Crystal record: Cs2RbZn12As9 (Cmmm)

Cs2RbZn12As9 was modelled from CsMg4As3 (P4/mmm; itself a constructed crystal) by replacing 33.3% of the Cs by Rb in an ordered pattern, then replacing Mg by Zn.

We optimised the atoms and lattice with plane-wave PBEsol in VASP, keeping the symmetry. For comparison we relaxed it with the machine-learned potential PET-MAD-S 1.6.

Computing times, on virtual CPUs of a shared Intel Xeon server
Method | k-points | One run
PBEsol (VASP) | 5×5×3 | 2.7 min on 8 CPUs
PET-MAD-S 1.6 | n/a | under 1 s on 1 CPU
One run is the wall time to compute the 24-atom cell from scratch, at fixed geometry with those k-points, plus any analysis of its bands, orbitals and charges, which differs between methods.

The density of states is a broadened average over interpolated bands, and can be 20% or more from the value at the Fermi level itself.

data_Cs2RbZn12As9
_symmetry_space_group_name_H-M 'Cmmm'
_symmetry_Int_Tables_number 65
_cell_length_a 5.852
_cell_length_b 17.553
_cell_length_c 10.434
_cell_angle_alpha 90
_cell_angle_beta 90
_cell_angle_gamma 90
loop_
_atom_site_label
_atom_site_fract_x
_atom_site_fract_y
_atom_site_fract_z
Zn1 0.2504 0.0834 0.3452
Zn2 0.25 0.25 0.343
As1 0 0 0.5
As2 0 0.3324 0.5
As3 0 0.5 0.2125
As4 0 0.1657 0.2118
Rb1 0 0 0
Cs1 0 0.3333 0

Property | PBEsol | PET-MAD-S 1.6
Formation energy (eV/atom) | −0.270 | −0.412
Volume per atom (Å³) | 22.33 | 22.90
Bulk modulus (GPa) | n/a | 38
Density of states within 0.4 eV of E_F (states/eV per atom) | 0.08 | n/a

It has no band gap in PBEsol, and the states at the Fermi level are mainly As p.

At 0 K, PET-MAD-S 1.6 finds no imaginary vibration in a supercell of 48 atoms.